Relaxed structures from a DFT study of SiH3(NiPr2) adsorbed on amorphous SiO2 with 4.1 OH per nm²

They can include metastable forms and reference structures, such as a clean host or a free molecule. Learned potentials proposed many of the starting structures, and made any amorphous part.

A slab (C6H29NO60Si30), relaxed in r2SCAN+rVV10 with the first 34 atoms held:
126
Lattice="12.0481 0 0 -0.1842 12.0409 0 0 0 32" pbc="T T F"
H 6.495 8.504 5
H 1.397 2.37 5.221
H 5.891 4.253 5.189
H 11.44 11.547 5.236
O 0.269 11.591 5.618
O 0.771 2.226 5.933
O 8.161 3.645 6.092
H 10.633 4.226 6.212
Si 6.606 3.958 6.436
Si 6.571 8.685 6.449
Si 0.771 0.764 6.654
O 7.192 10.182 6.744
H 2.94 4.14 6.884
Si 9.444 3.98 7.027
O 5.941 2.668 7.147
O 7.549 7.546 7.092
O 5.076 8.57 7.086
O 2.237 0.405 7.21
O 6.488 5.182 7.481
O 9.145 0.083 7.704
O 11.695 0.874 7.784
O 9.067 5.368 7.81
O 3.884 10.753 7.875
O 9.703 2.679 7.951
Si 7.654 6.183 7.968
Si 7.948 10.878 8
Si 3.326 0.06 8.346
Si 10.2 1.178 8.301
Si 4.285 9.267 8.312
O 8.806 9.659 8.647
O 2.967 8.441 8.835
O 6.863 11.426 9.101
O 5.329 9.28 9.562
O 2.308 11.819 9.685
Si 3.009 4.289 8.33
O 2.992 5.884 8.473
O 4.471 1.165 8.661
Si 5.365 2.516 8.669
O 4.382 3.747 8.988
O 1.802 3.566 9.14
O 7.315 6.417 9.535
Si 2.842 7.023 9.576
O 6.53 2.625 9.807
O 10.352 1.094 9.902
Si 9.196 9.467 10.214
O 1.397 6.807 10.286
O 10.687 9.979 10.494
O 11.73 3.273 10.562
O 4.129 7.03 10.578
Si 1.299 3.306 10.661
O 8.994 7.955 10.712
Si 7.109 11.491 10.705
O 9.045 3.179 10.781
Si 10.453 2.357 10.921
Si 4.959 8.401 10.91
O 7.967 0.863 11.035
Si 7.61 2.436 11.007
Si 7.65 7.078 10.965
Si 2.008 0.279 11.14
O 8.182 10.361 11.103
O 1.949 1.912 11.22
O 0.333 11.776 11.365
O 6.403 7.995 11.492
O 1.711 4.579 11.61
Si 1.18 6.12 11.746
O 5.868 11.331 11.731
O 3.971 9.263 11.849
Si 11.435 10.557 11.802
O 7.931 6.041 12.166
O 2.759 11.625 12.274
O 10.721 1.809 12.408
O 11.726 6.124 12.366
O 0.25 9.305 12.35
O 7.125 2.76 12.518
O 1.976 7.163 12.721
O 10.37 11.2 12.866
Si 3.37 10.278 12.958
Si 1.181 8.446 13.367
Si 5.953 11.285 13.383
Si 10.3 0.662 13.468
H 8.012 10.405 13.509
Si 8.26 6.454 13.718
O 9.719 7.187 13.715
O 8.751 0.949 13.813
Si 7.387 1.859 13.871
Si 11.207 6.59 13.861
O 2.291 9.492 13.888
O 7.128 10.266 13.867
O 4.57 10.689 13.941
O 6.229 0.737 13.961
H 2.149 2.291 14.111
H 0.64 3.211 14.098
H 7.031 8.313 14.137
H 2.2 4.05 14.158
O 7.131 7.38 14.379
O 0.159 7.76 14.426
C 1.65 3.175 14.512
O 8.407 5.103 14.618
O 11.23 0.736 14.79
H 9.329 4.974 14.915
O 11.121 5.334 14.872
H 7.595 3.712 15.045
O 7.328 2.777 15.176
H 11.066 1.46 15.4
H 11.884 4.961 15.431
H 2.567 6.105 15.556
C 1.636 3.13 16.032
H 3.483 2.028 16.209
H 10.513 3.325 16.235
H 3.71 3.767 16.213
H 1.06 2.256 16.344
C 3.056 2.966 16.57
N 0.918 4.329 16.577
Si 1.863 5.796 16.82
C 10.882 3.089 17.236
H 0.879 6.848 17.156
H 11.217 2.049 17.276
H 3.087 2.96 17.66
C -0.057 4.047 17.672
H 10.037 3.166 17.921
H 11.52 5.015 17.878
H 2.861 5.709 17.917
H 1.05 2.565 18.806
C 0.589 3.543 18.96
H 1.355 4.229 19.325
H 11.881 3.433 19.739

A slab (C6H29NO60Si30), relaxed in r2SCAN+rVV10 with the first 34 atoms held:
126
Lattice="12.0481 0 0 -0.1842 12.0409 0 0 0 32" pbc="T T F"
H 6.495 8.504 5
H 1.397 2.37 5.221
H 5.891 4.253 5.189
H 11.44 11.547 5.236
O 0.269 11.591 5.618
O 0.771 2.226 5.933
O 8.161 3.645 6.092
H 10.633 4.226 6.212
Si 6.606 3.958 6.436
Si 6.571 8.685 6.449
Si 0.771 0.764 6.654
O 7.192 10.182 6.744
H 2.94 4.14 6.884
Si 9.444 3.98 7.027
O 5.941 2.668 7.147
O 7.549 7.546 7.092
O 5.076 8.57 7.086
O 2.237 0.405 7.21
O 6.488 5.182 7.481
O 9.145 0.083 7.704
O 11.695 0.874 7.784
O 9.067 5.368 7.81
O 3.884 10.753 7.875
O 9.703 2.679 7.951
Si 7.654 6.183 7.968
Si 7.948 10.878 8
Si 3.326 0.06 8.346
Si 10.2 1.178 8.301
Si 4.285 9.267 8.312
O 8.806 9.659 8.647
O 2.967 8.441 8.835
O 6.863 11.426 9.101
O 5.329 9.28 9.562
O 2.308 11.819 9.685
Si 3.017 4.293 8.328
O 3.015 5.889 8.458
O 4.472 1.164 8.66
Si 5.367 2.515 8.67
O 4.386 3.747 8.989
O 1.808 3.586 9.146
O 7.322 6.417 9.536
Si 2.847 7.019 9.568
O 6.53 2.625 9.81
O 10.353 1.094 9.902
Si 9.196 9.473 10.215
O 1.395 6.786 10.259
O 11.734 3.275 10.548
O 10.682 9.998 10.499
O 4.128 7.029 10.578
Si 1.302 3.309 10.662
O 9 7.96 10.716
Si 7.107 11.492 10.704
O 9.047 3.182 10.768
Si 10.456 2.364 10.912
Si 4.96 8.399 10.911
O 7.967 0.863 11.032
Si 7.615 2.436 11.006
Si 7.656 7.079 10.966
Si 2.013 0.283 11.143
O 8.177 10.361 11.104
O 1.957 1.918 11.216
O 0.334 11.789 11.372
O 6.405 7.99 11.491
O 1.696 4.579 11.626
Si 1.169 6.124 11.728
O 5.863 11.326 11.725
Si 11.429 10.576 11.809
O 3.976 9.253 11.859
O 7.942 6.046 12.17
O 11.712 6.133 12.345
O 2.768 11.615 12.26
O 10.724 1.831 12.405
O 0.23 9.318 12.361
O 7.149 2.761 12.521
O 1.96 7.183 12.687
H 4.601 5.301 12.923
O 10.369 11.219 12.88
Si 3.37 10.276 12.96
H 4.239 3.578 13.128
Si 1.172 8.453 13.363
Si 5.95 11.281 13.376
Si 10.306 0.696 13.468
H 8.005 10.399 13.476
C 4.474 4.503 13.66
Si 8.242 6.453 13.73
O 8.748 0.924 13.806
Si 11.195 6.597 13.837
O 9.703 7.189 13.753
O 6.229 0.735 13.943
Si 7.396 1.85 13.869
O 2.284 9.494 13.884
O 7.129 10.263 13.857
O 4.57 10.685 13.942
H 2.452 5.012 14.082
H 7.015 8.317 14.139
H 5.43 4.366 14.169
H 2.148 1.47 14.392
H 0.81 3.43 14.42
O 7.106 7.381 14.373
O 0.154 7.75 14.416
O 8.369 5.102 14.631
H 3.857 6.955 14.643
C 3.371 4.856 14.657
O 11.255 0.95 14.754
H 11.796 4.635 14.826
O 11.105 5.316 14.838
H 9.286 4.939 14.917
H 7.599 3.69 15.065
Si 1.806 2.658 15.227
O 7.331 2.755 15.182
C 3.68 6.165 15.376
H 11.157 0.409 15.538
N 3.068 3.755 15.585
H 4.665 1.554 15.694
H 4.585 6.087 15.982
H 2.852 6.464 16.022
H 5.013 3.931 16.305
H 1.162 2.166 16.47
C 4.084 3.437 16.608
C 4.377 1.942 16.67
H 3.506 1.383 17.028
H 5.196 1.746 17.365
C 3.672 3.965 17.98
H 3.492 5.039 17.953
H 2.752 3.476 18.31
H 4.449 3.762 18.722

A slab (C6H29NO60Si30), relaxed in r2SCAN+rVV10 with the first 34 atoms held:
126
Lattice="12.0481 0 0 -0.1842 12.0409 0 0 0 32" pbc="T T F"
H 6.495 8.504 5
H 1.397 2.37 5.221
H 5.891 4.253 5.189
H 11.44 11.547 5.236
O 0.269 11.591 5.618
O 0.771 2.226 5.933
O 8.161 3.645 6.092
H 10.633 4.226 6.212
Si 6.606 3.958 6.436
Si 6.571 8.685 6.449
Si 0.771 0.764 6.654
O 7.192 10.182 6.744
H 2.94 4.14 6.884
Si 9.444 3.98 7.027
O 5.941 2.668 7.147
O 7.549 7.546 7.092
O 5.076 8.57 7.086
O 2.237 0.405 7.21
O 6.488 5.182 7.481
O 9.145 0.083 7.704
O 11.695 0.874 7.784
O 9.067 5.368 7.81
O 3.884 10.753 7.875
O 9.703 2.679 7.951
Si 7.654 6.183 7.968
Si 7.948 10.878 8
Si 3.326 0.06 8.346
Si 10.2 1.178 8.301
Si 4.285 9.267 8.312
O 8.806 9.659 8.647
O 2.967 8.441 8.835
O 6.863 11.426 9.101
O 5.329 9.28 9.562
O 2.308 11.819 9.685
Si 3.009 4.29 8.33
O 2.992 5.885 8.472
O 4.471 1.165 8.661
Si 5.365 2.516 8.668
O 4.381 3.747 8.988
O 1.802 3.569 9.143
O 7.315 6.417 9.535
Si 2.842 7.023 9.577
O 6.53 2.627 9.807
O 10.352 1.093 9.902
Si 9.196 9.467 10.214
O 1.399 6.805 10.288
O 10.687 9.977 10.493
O 11.731 3.271 10.566
O 4.13 7.03 10.578
Si 1.3 3.305 10.664
O 8.993 7.955 10.712
Si 7.109 11.491 10.705
O 9.046 3.178 10.783
Si 10.453 2.354 10.922
Si 4.958 8.401 10.911
O 7.966 0.864 11.033
Si 7.61 2.436 11.007
Si 7.649 7.078 10.965
Si 2.008 0.278 11.14
O 8.182 10.362 11.103
O 1.95 1.912 11.221
O 0.332 11.775 11.364
O 6.403 7.997 11.492
O 1.709 4.577 11.616
Si 1.18 6.119 11.748
O 5.868 11.332 11.731
O 3.969 9.262 11.849
Si 11.437 10.555 11.8
O 7.928 6.042 12.166
O 0.254 9.304 12.347
O 2.757 11.623 12.274
O 10.72 1.804 12.41
O 11.724 6.127 12.363
O 7.123 2.759 12.517
O 1.976 7.16 12.725
O 10.373 11.195 12.866
Si 3.369 10.276 12.959
Si 1.181 8.444 13.368
Si 5.951 11.287 13.383
Si 10.295 0.656 13.467
H 8.009 10.405 13.506
Si 8.256 6.46 13.717
O 9.714 7.193 13.711
O 8.743 0.938 13.804
Si 7.386 1.857 13.869
Si 11.202 6.593 13.856
O 2.291 9.49 13.889
O 7.126 10.268 13.867
O 4.569 10.688 13.941
O 6.223 0.739 13.962
H 2.076 2.228 14.141
H 0.599 3.195 14.098
H 7.028 8.321 14.135
H 2.182 3.985 14.189
O 7.127 7.388 14.376
O 0.156 7.76 14.426
C 1.598 3.128 14.531
O 8.4 5.112 14.623
O 11.213 0.733 14.797
H 9.324 4.981 14.913
O 11.108 5.335 14.864
H 7.601 3.712 15.042
O 7.342 2.775 15.174
H 11.027 1.451 15.408
H 11.863 4.951 15.428
H 2.557 6.038 15.589
C 1.552 3.083 16.052
H 10.448 3.329 16.176
H 3.367 1.937 16.265
H 3.636 3.67 16.279
H 0.949 2.223 16.351
C 2.956 2.884 16.619
N 0.854 4.299 16.584
Si 1.829 5.743 16.844
C 10.775 3.104 17.194
H 0.864 6.816 17.168
H 11.079 2.057 17.267
H 2.962 2.875 17.709
C 11.893 4.043 17.653
H 9.906 3.216 17.843
H 11.437 5.021 17.842
H 2.81 5.631 17.954
H 0.892 2.546 18.823
C 0.445 3.533 18.961
H 1.212 4.207 19.345
H 11.713 3.439 19.718

A slab (C6H29NO60Si30), relaxed in r2SCAN+rVV10 with the first 34 atoms held:
126
Lattice="12.0481 0 0 -0.1842 12.0409 0 0 0 32" pbc="T T F"
H 6.495 8.504 5
H 1.397 2.37 5.221
H 5.891 4.253 5.189
H 11.44 11.547 5.236
O 0.269 11.591 5.618
O 0.771 2.226 5.933
O 8.161 3.645 6.092
H 10.633 4.226 6.212
Si 6.606 3.958 6.436
Si 6.571 8.685 6.449
Si 0.771 0.764 6.654
O 7.192 10.182 6.744
H 2.94 4.14 6.884
Si 9.444 3.98 7.027
O 5.941 2.668 7.147
O 7.549 7.546 7.092
O 5.076 8.57 7.086
O 2.237 0.405 7.21
O 6.488 5.182 7.481
O 9.145 0.083 7.704
O 11.695 0.874 7.784
O 9.067 5.368 7.81
O 3.884 10.753 7.875
O 9.703 2.679 7.951
Si 7.654 6.183 7.968
Si 7.948 10.878 8
Si 3.326 0.06 8.346
Si 10.2 1.178 8.301
Si 4.285 9.267 8.312
O 8.806 9.659 8.647
O 2.967 8.441 8.835
O 6.863 11.426 9.101
O 5.329 9.28 9.562
O 2.308 11.819 9.685
Si 3.015 4.292 8.329
O 3.016 5.888 8.458
O 4.473 1.163 8.66
Si 5.367 2.514 8.669
O 4.384 3.744 8.99
O 1.804 3.587 9.148
O 7.322 6.417 9.536
Si 2.847 7.019 9.567
O 6.532 2.624 9.807
O 10.348 1.089 9.902
Si 9.198 9.472 10.214
O 1.395 6.786 10.256
O 10.686 9.994 10.492
O 11.733 3.263 10.558
O 4.128 7.028 10.578
Si 1.301 3.307 10.665
O 9 7.96 10.715
Si 7.107 11.489 10.705
O 9.048 3.176 10.777
Si 10.454 2.351 10.922
Si 4.959 8.4 10.911
O 7.96 0.862 11.044
Si 7.612 2.437 11.007
Si 7.655 7.08 10.966
Si 2.015 0.283 11.143
O 8.181 10.362 11.103
O 1.963 1.918 11.218
O 0.336 11.79 11.369
O 6.404 7.992 11.49
O 1.69 4.58 11.626
Si 1.166 6.127 11.724
O 5.862 11.318 11.724
Si 11.43 10.577 11.802
O 3.974 9.252 11.859
O 7.938 6.047 12.17
O 11.706 6.137 12.338
O 2.77 11.615 12.261
O 10.718 1.815 12.414
O 0.231 9.321 12.358
O 7.136 2.772 12.517
O 1.955 7.184 12.685
H 4.563 5.302 12.948
O 10.365 11.221 12.863
Si 3.37 10.275 12.961
H 4.204 3.576 13.135
Si 1.169 8.456 13.363
Si 5.949 11.28 13.376
Si 10.292 0.677 13.481
H 8.011 10.407 13.499
C 4.431 4.498 13.677
Si 8.236 6.458 13.729
O 8.743 0.955 13.826
Si 11.191 6.601 13.831
O 9.698 7.189 13.754
O 6.222 0.739 13.935
Si 7.379 1.863 13.867
O 2.284 9.492 13.884
O 7.129 10.269 13.864
O 4.571 10.683 13.943
H 2.402 4.996 14.08
H 7.014 8.324 14.145
H 5.381 4.36 14.197
H 2.123 1.427 14.387
H 0.77 3.379 14.376
O 7.099 7.386 14.371
O 0.15 7.749 14.413
O 8.36 5.107 14.632
C 3.315 4.84 14.664
H 3.795 6.939 14.672
O 11.213 0.767 14.807
H 11.81 4.644 14.803
O 11.107 5.312 14.826
H 9.278 4.945 14.916
H 7.571 3.705 15.062
Si 1.764 2.621 15.203
O 7.307 2.768 15.181
C 3.61 6.145 15.397
H 10.886 1.246 15.57
N 3.007 3.73 15.581
H 4.632 1.544 15.687
H 4.506 6.065 16.016
H 2.773 6.437 16.033
H 4.942 3.916 16.327
H 1.083 2.139 16.432
C 4.014 3.411 16.614
C 4.321 1.917 16.663
H 3.449 1.344 16.997
H 5.126 1.72 17.372
C 3.58 3.921 17.985
H 3.387 4.993 17.966
H 2.662 3.418 18.3
H 4.35 3.721 18.735

A slab (C6H29NO60Si30), relaxed in r2SCAN+rVV10 with the first 34 atoms held:
126
Lattice="12.0481 0 0 -0.1842 12.0409 0 0 0 32" pbc="T T F"
H 6.495 8.504 5
H 1.397 2.37 5.221
H 5.891 4.253 5.189
H 11.44 11.547 5.236
O 0.269 11.591 5.618
O 0.771 2.226 5.933
O 8.161 3.645 6.092
H 10.633 4.226 6.212
Si 6.606 3.958 6.436
Si 6.571 8.685 6.449
Si 0.771 0.764 6.654
O 7.192 10.182 6.744
H 2.94 4.14 6.884
Si 9.444 3.98 7.027
O 5.941 2.668 7.147
O 7.549 7.546 7.092
O 5.076 8.57 7.086
O 2.237 0.405 7.21
O 6.488 5.182 7.481
O 9.145 0.083 7.704
O 11.695 0.874 7.784
O 9.067 5.368 7.81
O 3.884 10.753 7.875
O 9.703 2.679 7.951
Si 7.654 6.183 7.968
Si 7.948 10.878 8
Si 3.326 0.06 8.346
Si 10.2 1.178 8.301
Si 4.285 9.267 8.312
O 8.806 9.659 8.647
O 2.967 8.441 8.835
O 6.863 11.426 9.101
O 5.329 9.28 9.562
O 2.308 11.819 9.685
Si 2.962 4.283 8.342
O 2.981 5.88 8.48
Si 5.334 2.523 8.637
O 4.469 1.158 8.657
O 4.333 3.727 8.992
O 1.752 3.569 9.174
O 7.366 6.439 9.544
Si 2.881 7.02 9.593
O 6.566 2.664 9.668
O 10.294 1.083 9.908
Si 9.311 9.511 10.18
O 10.882 9.824 10.328
O 1.49 6.75 10.378
O 4.192 7.035 10.562
Si 1.278 3.247 10.7
O 11.707 3.181 10.676
O 9.023 8.034 10.74
Si 7.207 11.546 10.702
O 9.015 3.225 10.774
Si 7.537 2.556 10.942
Si 5.006 8.409 10.911
Si 10.369 2.321 10.959
Si 7.701 7.128 10.963
O 8.447 10.572 11.048
O 7.848 0.983 11.131
Si 2.012 0.227 11.158
O 1.933 1.854 11.239
O 0.351 11.679 11.426
O 6.459 8.045 11.485
O 1.728 4.478 11.68
Si 11.687 10.247 11.673
O 6.002 11.232 11.74
Si 1.283 6.037 11.825
O 4.04 9.254 11.878
O 0.761 9.113 11.991
O 7.994 6.118 12.185
O 6.828 3.095 12.285
O 2.82 11.616 12.272
O 10.447 1.721 12.449
O 11.814 6.111 12.409
O 2.145 6.984 12.848
H 10.742 10.35 12.794
Si 3.486 10.303 12.969
Si 1.414 8.382 13.297
Si 6.046 11.471 13.369
Si 8.32 6.577 13.72
O 6.195 0.988 13.75
Si 6.922 2.432 13.772
O 9.811 7.218 13.75
Si 11.318 6.665 13.878
O 2.444 9.467 13.909
O 4.692 10.787 13.921
Si 10.027 1.81 14
O 7.303 10.679 14.032
H 1.912 1.456 14.095
H 7.303 8.567 14.122
O 8.481 2.185 14.152
H 8.141 11.128 14.187
O 7.262 7.625 14.329
O 0.218 7.937 14.298
H 0.42 11.446 14.362
O 8.25 5.215 14.62
O 10.301 0.364 14.701
O 10.959 2.904 14.773
H 11.298 4.578 14.803
H 3.269 2.234 14.905
H 1.693 3.032 14.87
O 6.172 3.331 14.872
C 2.192 2.065 14.958
H 6.617 4.177 15.021
O 11.406 5.529 15.016
H 8.987 5.075 15.224
H 11.609 2.419 15.362
Si 11.507 11.848 15.408
H 2.34 11.437 15.632
H 11.089 10.706 16.249
N 0.355 1.109 16.321
C 1.827 1.36 16.259
C 2.671 0.101 16.452
H 3.731 0.361 16.465
H 2.049 2.044 17.082
H 11.308 3.472 17.231
H 2.248 11.631 17.384
H 10.692 1.083 17.488
C 11.742 1.37 17.633
C 11.758 2.851 18.004
H 0.725 3.209 18.182
H 0.055 11.501 18.526
C 0.255 0.522 18.772
H 11.196 3 18.927
H 1.282 0.809 19.003
H 11.708 0.673 19.674

A slab (C6H29NO60Si30), relaxed in r2SCAN+rVV10 with the first 34 atoms held:
126
Lattice="12.0481 0 0 -0.1842 12.0409 0 0 0 32" pbc="T T F"
H 6.495 8.504 5
H 1.397 2.37 5.221
H 5.891 4.253 5.189
H 11.44 11.547 5.236
O 0.269 11.591 5.618
O 0.771 2.226 5.933
O 8.161 3.645 6.092
H 10.633 4.226 6.212
Si 6.606 3.958 6.436
Si 6.571 8.685 6.449
Si 0.771 0.764 6.654
O 7.192 10.182 6.744
H 2.94 4.14 6.884
Si 9.444 3.98 7.027
O 5.941 2.668 7.147
O 7.549 7.546 7.092
O 5.076 8.57 7.086
O 2.237 0.405 7.21
O 6.488 5.182 7.481
O 9.145 0.083 7.704
O 11.695 0.874 7.784
O 9.067 5.368 7.81
O 3.884 10.753 7.875
O 9.703 2.679 7.951
Si 7.654 6.183 7.968
Si 7.948 10.878 8
Si 3.326 0.06 8.346
Si 10.2 1.178 8.301
Si 4.285 9.267 8.312
O 8.806 9.659 8.647
O 2.967 8.441 8.835
O 6.863 11.426 9.101
O 5.329 9.28 9.562
O 2.308 11.819 9.685
Si 2.959 4.28 8.341
O 2.968 5.877 8.477
Si 5.332 2.524 8.636
O 4.467 1.16 8.657
O 4.332 3.729 8.992
O 1.752 3.556 9.169
O 7.364 6.446 9.541
Si 2.878 7.018 9.59
O 6.569 2.664 9.659
O 10.29 1.088 9.912
Si 9.31 9.516 10.183
O 10.879 9.836 10.34
O 1.489 6.754 10.379
O 4.197 7.025 10.55
Si 1.281 3.243 10.697
O 11.71 3.178 10.677
O 9.018 8.04 10.745
Si 7.203 11.546 10.7
O 9.009 3.227 10.773
Si 7.53 2.558 10.94
Si 5.002 8.403 10.906
Si 10.365 2.326 10.963
Si 7.698 7.13 10.962
O 8.448 10.58 11.049
O 7.834 0.984 11.139
Si 2.024 0.226 11.163
O 1.94 1.854 11.246
O 0.365 11.68 11.446
O 6.453 8.04 11.49
O 1.734 4.479 11.669
Si 11.688 10.251 11.686
O 5.994 11.213 11.724
Si 1.283 6.036 11.823
O 4.014 9.237 11.861
O 0.756 9.106 11.987
O 7.994 6.104 12.17
O 6.807 3.104 12.273
O 2.838 11.617 12.275
O 11.814 6.101 12.408
O 10.441 1.755 12.465
O 2.142 6.982 12.85
H 10.761 10.365 12.82
Si 3.482 10.285 12.965
Si 1.406 8.378 13.296
Si 6.027 11.468 13.35
O 6.072 0.991 13.692
Si 6.857 2.405 13.746
Si 8.321 6.526 13.712
O 9.807 7.172 13.76
Si 11.325 6.649 13.884
O 2.429 9.47 13.908
O 4.711 10.723 13.908
Si 9.971 1.806 14.005
O 7.311 10.746 14.033
O 8.397 2.059 14.116
H 2.828 2.795 14.07
H 7.292 8.499 14.142
H 8.149 11.209 14.143
H 1.301 0.852 14.236
H 1.155 3.302 14.282
O 7.259 7.557 14.347
O 0.209 7.931 14.295
O 8.249 5.136 14.569
O 10.336 0.374 14.685
C 1.989 2.796 14.767
O 10.777 2.955 14.833
H 11.226 4.591 14.839
H 3.672 0.695 14.899
O 6.13 3.311 14.855
H 6.577 4.158 14.992
O 11.46 5.524 15.026
C 1.646 1.359 15.15
H 8.931 5.001 15.234
H -0.042 10.818 15.264
H 11.483 2.501 15.389
C 2.884 0.63 15.649
H 2.293 3.384 15.636
H 2.5 11.616 15.848
Si 11.277 11.981 15.816
N 0.489 1.28 16.104
H 3.274 1.092 16.558
H 10.552 11.644 17.057
H 1.634 2.423 17.401
H 11.491 3.491 17.393
C 0.766 1.765 17.486
H 10.724 2.018 18.01
C 11.649 2.601 18.004
H 1.704 12.034 18.085
C 1.114 0.652 18.475
H 0.235 0.049 18.712
H 11.842 2.923 19.028
H 1.475 1.085 19.41
